Relaxed crystal structures

Cs3Pd2 (R-3), relaxed in r2SCAN:
{"group": "R-3", "cell": {"a": 10.965, "c": 19.121}, "sites": [["Cs", "3a", 0, 0, 0], ["Cs", "6c", 0, 0, 0.21], ["Cs", "18f", 0.0281, 0.279, 0.5931], ["Pd", "18f", 0.0191, 0.5819, 0.5543]]}

Ba3Pd2 (C2/m), relaxed in r2SCAN:
{"group": "C2/m", "cell": {"a": 15.405, "b": 4.348, "c": 11.856, "beta": 107.38}, "sites": [["Ba", "4i", 0.1272, 0, 0.9921], ["Ba", "4i", 0.3889, 0, 0.3095], ["Ba", "4i", 0.1361, 0, 0.3313], ["Pd", "4i", 0.5316, 0, 0.1386], ["Pd", "4i", 0.7317, 0, 0.1929]]}

Ba3Pd2 (Pnnm), relaxed in r2SCAN:
{"group": "Pnnm", "cell": {"a": 14.678, "b": 11.363, "c": 4.42}, "sites": [["Ba", "4g", 0.122, 0.1999, 0], ["Ba", "4g", 0.3802, 0.3584, 0], ["Ba", "4g", 0.1311, 0.5482, 0], ["Pd", "4g", 0.2738, 0.8473, 0], ["Pd", "4g", 0.4733, 0.8745, 0]]}

Ba3Pd2 (P63/mmc), relaxed in r2SCAN:
{"group": "P6_3/mmc", "cell": {"a": 4.66, "c": 21.775}, "sites": [["Ba", "2b", 0, 0, 0.25], ["Ba", "4f", "1/3", "2/3", 0.5932], ["Pd", "4f", "1/3", "2/3", 0.1714]]}

KBa2Pd2 (P63/mmc), no spin, relaxed in r2SCAN:
{"group": "P6_3/mmc", "cell": {"a": 5.352, "c": 14.078}, "sites": [["K", "2b", 0, 0, 0.25], ["Ba", "4f", "1/3", "2/3", 0.5885], ["Pd", "4f", "1/3", "2/3", 0.1525]]}

Ba3Pd2 (P63/mmc), relaxed in r2SCAN:
{"group": "P6_3/mmc", "cell": {"a": 5.179, "c": 15.476}, "sites": [["Ba", "2b", 0, 0, 0.25], ["Ba", "4f", "1/3", "2/3", 0.5783], ["Pd", "4f", "1/3", "2/3", 0.1599]]}

Ba3Pd2 (P63/mmc), relaxed in PBEsol:
{"group": "P6_3/mmc", "cell": {"a": 5.087, "c": 15.143}, "sites": [["Ba", "2b", 0, 0, 0.25], ["Ba", "4f", "1/3", "2/3", 0.5781], ["Pd", "4f", "1/3", "2/3", 0.1588]]}

Ra3Pd2 (P63/mmc), relaxed in r2SCAN:
{"group": "P6_3/mmc", "cell": {"a": 4.731, "c": 22.639}, "sites": [["Ra", "2b", 0, 0, 0.25], ["Ra", "4f", "1/3", "2/3", 0.5918], ["Pd", "4f", "1/3", "2/3", 0.1687]]}

Sr3Pd2 (P63/mmc), relaxed in r2SCAN:
{"group": "P6_3/mmc", "cell": {"a": 4.983, "c": 14.879}, "sites": [["Sr", "2b", 0, 0, 0.25], ["Sr", "4f", "1/3", "2/3", 0.5799], ["Pd", "4f", "1/3", "2/3", 0.1582]]}
